Relaxed structures from a DFT study of the reaction InCH3(g) → InCH3* (adsorption of a growth species) on clean Si(001)-2×1

They can include metastable forms and reference structures, such as a clean host or a free molecule. Learned potentials proposed many of the starting structures, and made any amorphous part.

A slab (CH35InSi112), relaxed in r2SCAN+rVV10 with the first 64 atoms held:
149
Lattice="15.3748 0 0 0 15.3748 0 0 0 27.5" pbc="T T F"
H 1.922 0.789 6
H 5.766 0.789 6
H 9.609 0.789 6
H 13.453 0.789 6
H 1.922 3.055 6
H 5.766 3.055 6
H 9.609 3.055 6
H 13.453 3.055 6
H 1.922 4.633 6
H 5.766 4.633 6
H 9.609 4.633 6
H 13.453 4.633 6
H 1.922 6.899 6
H 5.766 6.899 6
H 9.609 6.899 6
H 13.453 6.899 6
H 1.922 8.476 6
H 5.766 8.476 6
H 9.609 8.476 6
H 13.453 8.476 6
H 1.922 10.742 6
H 5.766 10.742 6
H 9.609 10.742 6
H 13.453 10.742 6
H 1.922 12.32 6
H 5.766 12.32 6
H 9.609 12.32 6
H 13.453 12.32 6
H 1.922 14.586 6
H 5.766 14.586 6
H 9.609 14.586 6
H 13.453 14.586 6
Si 1.922 1.922 6.968
Si 5.766 1.922 6.968
Si 9.609 1.922 6.968
Si 13.453 1.922 6.968
Si 1.922 5.766 6.968
Si 5.766 5.766 6.968
Si 9.609 5.766 6.968
Si 13.453 5.766 6.968
Si 1.922 9.609 6.968
Si 5.766 9.609 6.968
Si 9.609 9.609 6.968
Si 13.453 9.609 6.968
Si 1.922 13.453 6.968
Si 5.766 13.453 6.968
Si 9.609 13.453 6.968
Si 13.453 13.453 6.968
Si 0 1.922 8.327
Si 3.844 1.922 8.327
Si 7.687 1.922 8.327
Si 11.531 1.922 8.327
Si 0 5.766 8.327
Si 3.844 5.766 8.327
Si 7.687 5.766 8.327
Si 11.531 5.766 8.327
Si 0 9.609 8.327
Si 3.844 9.609 8.327
Si 7.687 9.609 8.327
Si 11.531 9.609 8.327
Si 0 13.453 8.327
Si 3.844 13.453 8.327
Si 7.687 13.453 8.327
Si 11.531 13.453 8.327
Si 3.908 0 9.679
Si 7.675 0 9.68
Si 11.592 0 9.683
Si 15.352 0 9.69
Si 3.855 3.843 9.68
Si 7.646 3.841 9.675
Si 11.554 3.845 9.692
Si 15.3 3.848 9.693
Si 3.908 7.687 9.671
Si 7.685 7.688 9.678
Si 11.594 7.688 9.683
Si 15.338 7.687 9.685
Si 3.855 11.532 9.682
Si 7.646 11.534 9.678
Si 11.551 11.528 9.695
Si 15.3 11.527 9.695
Si 1.954 0 10.937
Si 9.637 0.002 10.941
Si 1.885 3.842 10.946
Si 1.943 7.689 10.913
Si 9.648 7.695 10.945
Si 1.884 11.531 10.949
Si 9.593 3.852 10.954
Si 9.591 11.521 10.962
Si 5.796 0 11.128
Si 5.746 3.819 11.102
Si 5.797 7.691 11.11
Si 5.747 11.554 11.104
Si 13.474 0 11.153
Si 13.421 3.862 11.177
Si 13.47 7.688 11.163
Si 13.419 11.509 11.179
Si 1.922 1.919 12.274
Si 9.608 1.921 12.268
Si 1.912 5.785 12.252
Si 9.619 5.776 12.265
Si 1.918 9.589 12.258
Si 9.601 9.604 12.287
Si 1.923 13.455 12.275
Si 9.611 13.458 12.266
Si 5.776 1.916 12.532
Si 5.807 5.74 12.471
Si 5.805 9.636 12.48
Si 5.777 13.459 12.534
Si 13.433 1.925 12.567
Si 13.419 5.793 12.61
Si 13.415 9.577 12.614
Si 13.434 13.449 12.567
Si 7.808 5.707 13.722
Si 3.79 5.833 13.699
Si 3.793 9.555 13.706
Si 3.756 1.808 13.792
Si 11.401 1.824 13.823
Si 0.101 2.02 13.806
Si 7.787 2.032 13.798
Si 0.127 5.689 13.839
Si 0.127 9.673 13.839
Si 7.79 9.676 13.751
Si 7.792 13.349 13.795
Si 0.1 13.35 13.806
Si 11.402 13.549 13.819
Si 3.757 13.575 13.795
Si 11.364 5.919 13.881
Si 11.361 9.448 13.887
Si 8.666 0.003 14.539
Si 2.879 3.838 14.515
Si 10.502 3.863 14.532
Si 2.879 11.547 14.519
Si 10.504 11.51 14.531
Si 0.999 15.372 14.544
Si 1.053 7.679 14.671
Si 8.204 7.696 14.936
Si 3.457 7.7 15.129
Si 0.664 3.841 15.246
Si 8.267 3.884 15.204
Si 0.662 11.527 15.241
Si 8.275 11.505 15.209
Si 3.229 0.005 15.262
Si 10.885 -0.001 15.27
Si 10.714 7.677 15.421
In 6.058 7.109 16.371
H 4.856 4.896 17.377
C 5.43 5.681 17.873
H 6.304 5.244 18.353
H 4.797 6.18 18.605

A slab (CH35InSi112), relaxed in r2SCAN+rVV10 with the first 64 atoms held:
149
Lattice="15.3748 0 0 0 15.3748 0 0 0 27.5" pbc="T T F"
H 1.922 0.789 6
H 5.766 0.789 6
H 9.609 0.789 6
H 13.453 0.789 6
H 1.922 3.055 6
H 5.766 3.055 6
H 9.609 3.055 6
H 13.453 3.055 6
H 1.922 4.633 6
H 5.766 4.633 6
H 9.609 4.633 6
H 13.453 4.633 6
H 1.922 6.899 6
H 5.766 6.899 6
H 9.609 6.899 6
H 13.453 6.899 6
H 1.922 8.476 6
H 5.766 8.476 6
H 9.609 8.476 6
H 13.453 8.476 6
H 1.922 10.742 6
H 5.766 10.742 6
H 9.609 10.742 6
H 13.453 10.742 6
H 1.922 12.32 6
H 5.766 12.32 6
H 9.609 12.32 6
H 13.453 12.32 6
H 1.922 14.586 6
H 5.766 14.586 6
H 9.609 14.586 6
H 13.453 14.586 6
Si 1.922 1.922 6.968
Si 5.766 1.922 6.968
Si 9.609 1.922 6.968
Si 13.453 1.922 6.968
Si 1.922 5.766 6.968
Si 5.766 5.766 6.968
Si 9.609 5.766 6.968
Si 13.453 5.766 6.968
Si 1.922 9.609 6.968
Si 5.766 9.609 6.968
Si 9.609 9.609 6.968
Si 13.453 9.609 6.968
Si 1.922 13.453 6.968
Si 5.766 13.453 6.968
Si 9.609 13.453 6.968
Si 13.453 13.453 6.968
Si 0 1.922 8.327
Si 3.844 1.922 8.327
Si 7.687 1.922 8.327
Si 11.531 1.922 8.327
Si 0 5.766 8.327
Si 3.844 5.766 8.327
Si 7.687 5.766 8.327
Si 11.531 5.766 8.327
Si 0 9.609 8.327
Si 3.844 9.609 8.327
Si 7.687 9.609 8.327
Si 11.531 9.609 8.327
Si 0 13.453 8.327
Si 3.844 13.453 8.327
Si 7.687 13.453 8.327
Si 11.531 13.453 8.327
Si 3.855 0 9.679
Si 7.623 0 9.678
Si 11.554 0 9.691
Si 15.314 0 9.683
Si 3.885 3.841 9.675
Si 7.676 3.843 9.68
Si 11.606 3.848 9.693
Si 15.351 3.845 9.691
Si 3.846 7.687 9.677
Si 7.623 7.687 9.67
Si 11.568 7.688 9.685
Si 15.312 7.688 9.683
Si 3.885 11.533 9.677
Si 7.676 11.532 9.682
Si 11.607 11.527 9.695
Si 15.355 11.529 9.696
Si 1.893 0.001 10.941
Si 9.576 -0.001 10.937
Si 9.646 3.842 10.946
Si 1.884 7.694 10.945
Si 9.588 7.69 10.912
Si 9.647 11.532 10.949
Si 1.938 3.852 10.953
Si 1.941 11.521 10.962
Si 5.734 0 11.127
Si 5.784 3.819 11.1
Si 5.734 7.69 11.109
Si 5.784 11.553 11.103
Si 13.486 3.861 11.177
Si 13.437 7.687 11.164
Si 13.486 11.509 11.181
Si 13.432 15.373 11.154
Si 1.92 1.921 12.267
Si 9.608 1.92 12.273
Si 1.913 5.775 12.265
Si 9.62 5.786 12.251
Si 1.931 9.603 12.286
Si 9.614 9.59 12.258
Si 1.921 13.458 12.267
Si 9.609 13.455 12.276
Si 5.754 1.916 12.531
Si 5.724 5.739 12.469
Si 5.724 9.635 12.478
Si 5.752 13.458 12.531
Si 13.474 1.923 12.568
Si 13.491 5.793 12.609
Si 13.491 9.576 12.617
Si 13.472 13.448 12.568
Si 3.724 5.706 13.723
Si 7.741 5.83 13.697
Si 7.736 9.551 13.706
Si 0.131 1.822 13.825
Si 7.773 1.807 13.791
Si 3.741 2.033 13.795
Si 11.43 2.017 13.803
Si 11.407 5.692 13.836
Si 3.742 9.673 13.751
Si 11.403 9.676 13.841
Si 3.74 13.347 13.796
Si 11.43 13.351 13.809
Si 0.13 13.547 13.821
Si 7.772 13.572 13.791
Si 0.168 5.919 13.881
Si 0.173 9.446 13.887
Si 2.87 0.002 14.541
Si 8.651 3.836 14.516
Si 1.028 3.863 14.532
Si 1.029 11.507 14.531
Si 8.646 11.544 14.519
Si 10.527 15.372 14.544
Si 10.476 7.679 14.667
Si 3.329 7.694 14.935
Si 8.072 7.697 15.128
Si 10.867 3.841 15.237
Si 3.263 3.883 15.203
Si 3.259 11.503 15.209
Si 10.863 11.529 15.243
Si 8.295 0.002 15.259
Si 0.65 15.371 15.271
Si 0.815 7.676 15.425
In 5.476 7.103 16.37
H 6.437 4.775 17.361
C 6.09 5.672 17.875
H 5.24 5.416 18.506
H 6.901 6.088 18.47

A slab (CH35InSi112), relaxed in r2SCAN+rVV10 with the first 64 atoms held:
149
Lattice="15.3748 0 0 0 15.3748 0 0 0 27.5" pbc="T T F"
H 1.922 0.789 6
H 5.766 0.789 6
H 9.609 0.789 6
H 13.453 0.789 6
H 1.922 3.055 6
H 5.766 3.055 6
H 9.609 3.055 6
H 13.453 3.055 6
H 1.922 4.633 6
H 5.766 4.633 6
H 9.609 4.633 6
H 13.453 4.633 6
H 1.922 6.899 6
H 5.766 6.899 6
H 9.609 6.899 6
H 13.453 6.899 6
H 1.922 8.476 6
H 5.766 8.476 6
H 9.609 8.476 6
H 13.453 8.476 6
H 1.922 10.742 6
H 5.766 10.742 6
H 9.609 10.742 6
H 13.453 10.742 6
H 1.922 12.32 6
H 5.766 12.32 6
H 9.609 12.32 6
H 13.453 12.32 6
H 1.922 14.586 6
H 5.766 14.586 6
H 9.609 14.586 6
H 13.453 14.586 6
Si 1.922 1.922 6.968
Si 5.766 1.922 6.968
Si 9.609 1.922 6.968
Si 13.453 1.922 6.968
Si 1.922 5.766 6.968
Si 5.766 5.766 6.968
Si 9.609 5.766 6.968
Si 13.453 5.766 6.968
Si 1.922 9.609 6.968
Si 5.766 9.609 6.968
Si 9.609 9.609 6.968
Si 13.453 9.609 6.968
Si 1.922 13.453 6.968
Si 5.766 13.453 6.968
Si 9.609 13.453 6.968
Si 13.453 13.453 6.968
Si 0 1.922 8.327
Si 3.844 1.922 8.327
Si 7.687 1.922 8.327
Si 11.531 1.922 8.327
Si 0 5.766 8.327
Si 3.844 5.766 8.327
Si 7.687 5.766 8.327
Si 11.531 5.766 8.327
Si 0 9.609 8.327
Si 3.844 9.609 8.327
Si 7.687 9.609 8.327
Si 11.531 9.609 8.327
Si 0 13.453 8.327
Si 3.844 13.453 8.327
Si 7.687 13.453 8.327
Si 11.531 13.453 8.327
Si 3.865 0.002 9.694
Si 7.628 0.002 9.692
Si 11.531 0.003 9.697
Si 15.304 0.001 9.683
Si 3.907 3.838 9.675
Si 7.677 3.843 9.688
Si 11.602 3.837 9.676
Si 15.363 3.842 9.683
Si 3.86 7.691 9.678
Si 7.631 7.688 9.678
Si 11.566 7.696 9.669
Si 15.317 7.689 9.678
Si 3.904 11.531 9.682
Si 7.667 11.527 9.69
Si 11.579 11.526 9.691
Si 15.352 11.531 9.684
Si 1.886 0.001 10.939
Si 1.958 3.84 10.937
Si 9.656 3.814 10.938
Si 1.895 7.687 10.938
Si 9.602 7.696 10.913
Si 1.948 11.534 10.938
Si 9.568 0.02 10.98
Si 9.625 11.517 10.969
Si 13.416 0.007 11.143
Si 5.786 3.825 11.13
Si 13.487 3.836 11.134
Si 5.736 7.695 11.126
Si 13.433 7.689 11.132
Si 5.788 11.538 11.145
Si 13.473 11.535 11.14
Si 5.744 0.011 11.159
Si 9.682 5.772 12.188
Si 1.916 1.922 12.269
Si 9.577 1.936 12.333
Si 1.934 5.763 12.262
Si 1.914 9.61 12.262
Si 9.588 9.574 12.297
Si 9.598 13.448 12.281
Si 1.913 13.454 12.268
Si 5.756 5.761 12.497
Si 13.471 5.764 12.526
Si 5.743 9.611 12.547
Si 13.452 9.608 12.542
Si 13.44 13.456 12.548
Si 5.785 1.93 12.585
Si 13.433 1.926 12.558
Si 5.761 13.457 12.56
Si 7.848 5.765 13.59
Si 0.094 1.817 13.801
Si 3.736 2.028 13.801
Si 11.417 2.061 13.836
Si 11.458 5.619 13.779
Si 3.752 5.657 13.798
Si 0.115 5.865 13.79
Si 0.101 9.501 13.798
Si 7.75 9.522 13.83
Si 3.721 9.722 13.804
Si 11.43 9.708 13.813
Si 3.726 13.351 13.805
Si 11.413 13.366 13.801
Si 0.092 13.562 13.8
Si 7.784 13.572 13.823
Si 7.799 1.912 13.882
Si 2.835 0.006 14.537
Si 10.545 0.032 14.542
Si 0.991 3.839 14.542
Si 10.634 7.643 14.511
Si 2.849 7.684 14.528
Si 0.975 11.534 14.537
Si 8.672 11.546 14.556
Si 8.489 3.929 14.954
Si 8.344 7.577 15.074
Si 8.329 0.023 15.242
Si 0.623 7.68 15.25
Si 10.898 11.537 15.246
Si 0.609 0.002 15.259
Si 3.222 3.843 15.259
Si 10.912 3.879 15.31
Si 3.199 11.536 15.263
In 7.324 5.534 16.637
H 4.954 6.724 17.142
C 5.577 6.096 17.779
H 5.02 5.214 18.086
H 5.893 6.671 18.649

A slab (CH35InSi112), relaxed in r2SCAN+rVV10 with the first 64 atoms held:
149
Lattice="15.3748 0 0 0 15.3748 0 0 0 27.5" pbc="T T F"
H 1.922 0.789 6
H 5.766 0.789 6
H 9.609 0.789 6
H 13.453 0.789 6
H 1.922 3.055 6
H 5.766 3.055 6
H 9.609 3.055 6
H 13.453 3.055 6
H 1.922 4.633 6
H 5.766 4.633 6
H 9.609 4.633 6
H 13.453 4.633 6
H 1.922 6.899 6
H 5.766 6.899 6
H 9.609 6.899 6
H 13.453 6.899 6
H 1.922 8.476 6
H 5.766 8.476 6
H 9.609 8.476 6
H 13.453 8.476 6
H 1.922 10.742 6
H 5.766 10.742 6
H 9.609 10.742 6
H 13.453 10.742 6
H 1.922 12.32 6
H 5.766 12.32 6
H 9.609 12.32 6
H 13.453 12.32 6
H 1.922 14.586 6
H 5.766 14.586 6
H 9.609 14.586 6
H 13.453 14.586 6
Si 1.922 1.922 6.968
Si 5.766 1.922 6.968
Si 9.609 1.922 6.968
Si 13.453 1.922 6.968
Si 1.922 5.766 6.968
Si 5.766 5.766 6.968
Si 9.609 5.766 6.968
Si 13.453 5.766 6.968
Si 1.922 9.609 6.968
Si 5.766 9.609 6.968
Si 9.609 9.609 6.968
Si 13.453 9.609 6.968
Si 1.922 13.453 6.968
Si 5.766 13.453 6.968
Si 9.609 13.453 6.968
Si 13.453 13.453 6.968
Si 0 1.922 8.327
Si 3.844 1.922 8.327
Si 7.687 1.922 8.327
Si 11.531 1.922 8.327
Si 0 5.766 8.327
Si 3.844 5.766 8.327
Si 7.687 5.766 8.327
Si 11.531 5.766 8.327
Si 0 9.609 8.327
Si 3.844 9.609 8.327
Si 7.687 9.609 8.327
Si 11.531 9.609 8.327
Si 0 13.453 8.327
Si 3.844 13.453 8.327
Si 7.687 13.453 8.327
Si 11.531 13.453 8.327
Si 3.915 0 9.684
Si 7.686 0.003 9.698
Si 11.59 0.002 9.691
Si 15.356 0.003 9.693
Si 3.857 3.842 9.684
Si 7.615 3.837 9.677
Si 11.541 3.843 9.687
Si 15.313 3.838 9.674
Si 3.902 7.689 9.679
Si 7.65 7.696 9.671
Si 11.587 7.688 9.677
Si 15.36 7.691 9.677
Si 3.867 11.531 9.686
Si 7.638 11.526 9.693
Si 11.55 11.526 9.688
Si 15.316 11.531 9.681
Si 1.959 0.002 10.94
Si 1.887 3.841 10.937
Si 9.563 3.813 10.937
Si 1.949 7.687 10.939
Si 9.616 7.696 10.911
Si 1.896 11.533 10.939
Si 9.65 0.02 10.979
Si 9.594 11.518 10.968
Si 5.802 0.004 11.148
Si 5.731 3.836 11.139
Si 13.433 3.824 11.125
Si 5.784 7.689 11.137
Si 13.483 7.693 11.122
Si 5.745 11.533 11.146
Si 13.43 11.538 11.139
Si 13.475 0.013 11.154
Si 9.54 5.772 12.185
Si 1.928 1.923 12.27
Si 9.644 1.936 12.333
Si 1.91 5.764 12.263
Si 1.928 9.61 12.263
Si 9.634 9.575 12.294
Si 9.623 13.448 12.279
Si 1.929 13.454 12.267
Si 5.745 5.764 12.534
Si 13.463 5.759 12.491
Si 13.473 9.61 12.538
Si 5.787 1.924 12.562
Si 13.434 1.932 12.58
Si 5.763 9.608 12.551
Si 5.778 13.455 12.557
Si 13.458 13.456 12.551
Si 11.375 5.765 13.586
Si 3.748 1.817 13.804
Si 0.106 2.028 13.797
Si 7.806 2.057 13.838
Si 7.766 5.615 13.777
Si 0.088 5.651 13.796
Si 3.724 5.871 13.796
Si 3.736 9.502 13.806
Si 11.472 9.521 13.826
Si 0.115 9.721 13.798
Si 7.794 9.709 13.812
Si 0.112 13.349 13.8
Si 7.812 13.365 13.805
Si 3.746 13.56 13.804
Si 11.44 13.575 13.817
Si 11.424 1.913 13.879
Si 0.996 0.003 14.535
Si 8.688 0.03 14.544
Si 2.852 3.84 14.542
Si 8.591 7.641 14.504
Si 0.978 7.681 14.526
Si 2.849 11.535 14.534
Si 10.563 11.547 14.555
Si 10.738 3.93 14.953
Si 10.879 7.576 15.07
Si 10.906 0.025 15.243
Si 8.339 11.534 15.245
Si 3.22 0.002 15.258
Si 0.621 3.839 15.258
Si 8.317 3.877 15.308
Si 3.198 7.682 15.258
Si 0.626 11.534 15.263
In 11.904 5.542 16.633
H 14.123 6.941 17.3
C 13.642 6.095 17.792
H 14.333 5.256 17.855
H 13.322 6.395 18.789

A slab (CH35InSi112), relaxed in r2SCAN+rVV10 with the first 64 atoms held:
149
Lattice="15.3748 0 0 0 15.3748 0 0 0 27.5" pbc="T T F"
H 1.922 0.789 6
H 5.766 0.789 6
H 9.609 0.789 6
H 13.453 0.789 6
H 1.922 3.055 6
H 5.766 3.055 6
H 9.609 3.055 6
H 13.453 3.055 6
H 1.922 4.633 6
H 5.766 4.633 6
H 9.609 4.633 6
H 13.453 4.633 6
H 1.922 6.899 6
H 5.766 6.899 6
H 9.609 6.899 6
H 13.453 6.899 6
H 1.922 8.476 6
H 5.766 8.476 6
H 9.609 8.476 6
H 13.453 8.476 6
H 1.922 10.742 6
H 5.766 10.742 6
H 9.609 10.742 6
H 13.453 10.742 6
H 1.922 12.32 6
H 5.766 12.32 6
H 9.609 12.32 6
H 13.453 12.32 6
H 1.922 14.586 6
H 5.766 14.586 6
H 9.609 14.586 6
H 13.453 14.586 6
Si 1.922 1.922 6.968
Si 5.766 1.922 6.968
Si 9.609 1.922 6.968
Si 13.453 1.922 6.968
Si 1.922 5.766 6.968
Si 5.766 5.766 6.968
Si 9.609 5.766 6.968
Si 13.453 5.766 6.968
Si 1.922 9.609 6.968
Si 5.766 9.609 6.968
Si 9.609 9.609 6.968
Si 13.453 9.609 6.968
Si 1.922 13.453 6.968
Si 5.766 13.453 6.968
Si 9.609 13.453 6.968
Si 13.453 13.453 6.968
Si 0 1.922 8.327
Si 3.844 1.922 8.327
Si 7.687 1.922 8.327
Si 11.531 1.922 8.327
Si 0 5.766 8.327
Si 3.844 5.766 8.327
Si 7.687 5.766 8.327
Si 11.531 5.766 8.327
Si 0 9.609 8.327
Si 3.844 9.609 8.327
Si 7.687 9.609 8.327
Si 11.531 9.609 8.327
Si 0 13.453 8.327
Si 3.844 13.453 8.327
Si 7.687 13.453 8.327
Si 11.531 13.453 8.327
Si 3.903 0 9.68
Si 15.351 0 9.686
Si 3.863 3.846 9.692
Si 7.628 3.846 9.69
Si 11.533 3.847 9.699
Si 15.304 3.844 9.685
Si 3.906 7.682 9.673
Si 7.679 7.687 9.686
Si 11.604 7.68 9.677
Si 15.361 7.685 9.684
Si 3.859 11.535 9.677
Si 7.632 11.532 9.677
Si 11.567 11.54 9.67
Si 15.316 11.533 9.679
Si 7.669 15.37 9.688
Si 11.58 15.37 9.693
Si 1.948 0.003 10.938
Si 1.886 3.845 10.941
Si 1.957 7.684 10.937
Si 9.656 7.657 10.938
Si 1.895 11.531 10.938
Si 9.603 11.54 10.913
Si 9.567 3.863 10.978
Si 9.625 15.36 10.969
Si 5.789 0.005 11.139
Si 13.472 0.006 11.147
Si 13.417 3.849 11.15
Si 5.786 7.67 11.124
Si 13.487 7.678 11.14
Si 5.736 11.538 11.122
Si 13.433 11.533 11.136
Si 5.743 3.856 11.153
Si 9.682 9.615 12.187
Si 1.916 1.922 12.269
Si 9.595 1.917 12.279
Si 1.918 5.767 12.271
Si 9.573 5.779 12.332
Si 1.934 9.607 12.262
Si 9.587 13.417 12.297
Si 1.915 13.454 12.261
Si 5.76 1.924 12.547
Si 5.756 9.604 12.492
Si 13.471 9.607 12.531
Si 5.744 13.453 12.541
Si 13.452 13.453 12.549
Si 13.441 1.926 12.56
Si 5.784 5.777 12.576
Si 13.434 5.767 12.568
Si 7.846 9.609 13.586
Si 3.735 1.817 13.799
Si 11.404 1.838 13.807
Si 0.101 2.03 13.808
Si 7.775 2.042 13.813
Si 0.1 5.659 13.809
Si 3.742 5.878 13.797
Si 11.41 5.9 13.84
Si 3.755 9.501 13.795
Si 11.455 9.462 13.781
Si 0.118 9.709 13.792
Si 0.106 13.348 13.801
Si 7.746 13.362 13.827
Si 3.725 13.566 13.798
Si 11.426 13.553 13.818
Si 7.792 5.757 13.875
Si 0.993 0.003 14.537
Si 2.864 3.85 14.537
Si 10.515 3.876 14.541
Si 0.997 7.683 14.544
Si 2.855 11.528 14.525
Si 10.629 11.486 14.513
Si 8.654 0.015 14.553
Si 8.48 7.772 14.95
Si 8.338 11.418 15.073
Si 10.877 0.007 15.245
Si 8.297 3.867 15.243
Si 3.217 0.004 15.264
Si 0.642 3.845 15.26
Si 3.23 7.69 15.261
Si 10.9 7.722 15.309
Si 0.632 11.525 15.251
In 7.319 9.375 16.638
H 4.949 10.546 17.195
C 5.589 9.916 17.814
H 5.044 9.026 18.121
H 5.915 10.483 18.685

A slab (CH35InSi112), relaxed in r2SCAN+rVV10 with the first 64 atoms held:
149
Lattice="15.3748 0 0 0 15.3748 0 0 0 27.5" pbc="T T F"
H 1.922 0.789 6
H 5.766 0.789 6
H 9.609 0.789 6
H 13.453 0.789 6
H 1.922 3.055 6
H 5.766 3.055 6
H 9.609 3.055 6
H 13.453 3.055 6
H 1.922 4.633 6
H 5.766 4.633 6
H 9.609 4.633 6
H 13.453 4.633 6
H 1.922 6.899 6
H 5.766 6.899 6
H 9.609 6.899 6
H 13.453 6.899 6
H 1.922 8.476 6
H 5.766 8.476 6
H 9.609 8.476 6
H 13.453 8.476 6
H 1.922 10.742 6
H 5.766 10.742 6
H 9.609 10.742 6
H 13.453 10.742 6
H 1.922 12.32 6
H 5.766 12.32 6
H 9.609 12.32 6
H 13.453 12.32 6
H 1.922 14.586 6
H 5.766 14.586 6
H 9.609 14.586 6
H 13.453 14.586 6
Si 1.922 1.922 6.968
Si 5.766 1.922 6.968
Si 9.609 1.922 6.968
Si 13.453 1.922 6.968
Si 1.922 5.766 6.968
Si 5.766 5.766 6.968
Si 9.609 5.766 6.968
Si 13.453 5.766 6.968
Si 1.922 9.609 6.968
Si 5.766 9.609 6.968
Si 9.609 9.609 6.968
Si 13.453 9.609 6.968
Si 1.922 13.453 6.968
Si 5.766 13.453 6.968
Si 9.609 13.453 6.968
Si 13.453 13.453 6.968
Si 0 1.922 8.327
Si 3.844 1.922 8.327
Si 7.687 1.922 8.327
Si 11.531 1.922 8.327
Si 0 5.766 8.327
Si 3.844 5.766 8.327
Si 7.687 5.766 8.327
Si 11.531 5.766 8.327
Si 0 9.609 8.327
Si 3.844 9.609 8.327
Si 7.687 9.609 8.327
Si 11.531 9.609 8.327
Si 0 13.453 8.327
Si 3.844 13.453 8.327
Si 7.687 13.453 8.327
Si 11.531 13.453 8.327
Si 3.866 0 9.684
Si 7.64 0.005 9.691
Si 11.551 0.005 9.69
Si 15.314 0 9.681
Si 3.902 3.842 9.678
Si 7.653 3.835 9.669
Si 11.587 3.843 9.678
Si 15.359 3.84 9.678
Si 3.856 7.689 9.683
Si 7.616 7.694 9.676
Si 11.541 7.688 9.688
Si 15.311 7.693 9.675
Si 3.914 11.531 9.683
Si 7.688 11.528 9.698
Si 11.59 11.529 9.692
Si 15.354 11.528 9.694
Si 1.949 3.844 10.938
Si 9.616 3.835 10.914
Si 1.885 7.69 10.938
Si 9.563 7.718 10.939
Si 1.958 11.53 10.939
Si 1.895 15.371 10.938
Si 9.594 0.014 10.969
Si 9.652 11.51 10.981
Si 5.786 3.842 11.132
Si 13.482 3.837 11.126
Si 5.732 7.696 11.134
Si 13.432 7.706 11.129
Si 5.803 11.525 11.144
Si 5.746 15.37 11.141
Si 13.43 15.368 11.143
Si 13.474 11.519 11.158
Si 9.535 5.76 12.189
Si 1.93 1.92 12.261
Si 9.628 1.957 12.297
Si 1.911 5.767 12.264
Si 1.928 9.609 12.269
Si 9.644 9.594 12.336
Si 1.929 13.452 12.269
Si 9.622 13.458 12.281
Si 5.766 1.921 12.543
Si 13.475 1.921 12.545
Si 5.749 5.767 12.525
Si 13.461 5.771 12.497
Si 5.787 9.606 12.559
Si 13.432 9.6 12.584
Si 5.778 13.45 12.551
Si 13.457 13.449 12.556
Si 11.37 5.767 13.591
Si 0.122 1.813 13.8
Si 7.787 1.822 13.815
Si 3.742 2.027 13.799
Si 11.468 2.007 13.827
Si 3.732 5.666 13.789
Si 0.09 5.877 13.799
Si 7.759 5.913 13.781
Si 0.107 9.507 13.797
Si 7.803 9.469 13.839
Si 3.751 9.717 13.801
Si 3.749 13.346 13.803
Si 11.438 13.331 13.821
Si 7.808 13.538 13.803
Si 0.114 13.558 13.804
Si 11.421 9.614 13.884
Si 0.993 3.851 14.53
Si 8.581 3.888 14.51
Si 2.86 7.694 14.538
Si 1.003 11.53 14.536
Si 8.681 11.498 14.543
Si 2.861 15.372 14.539
Si 10.554 15.357 14.558
Si 10.732 7.597 14.963
Si 10.871 3.951 15.068
Si 3.22 3.851 15.248
Si 10.898 11.505 15.242
Si 8.327 15.368 15.246
Si 0.634 0 15.263
Si 0.629 7.694 15.252
Si 8.308 7.651 15.314
Si 3.228 11.53 15.259
In 11.881 5.972 16.647
H 14.505 5.846 17.315
C 13.625 5.432 17.809
H 13.694 4.347 17.868
H 13.546 5.857 18.808
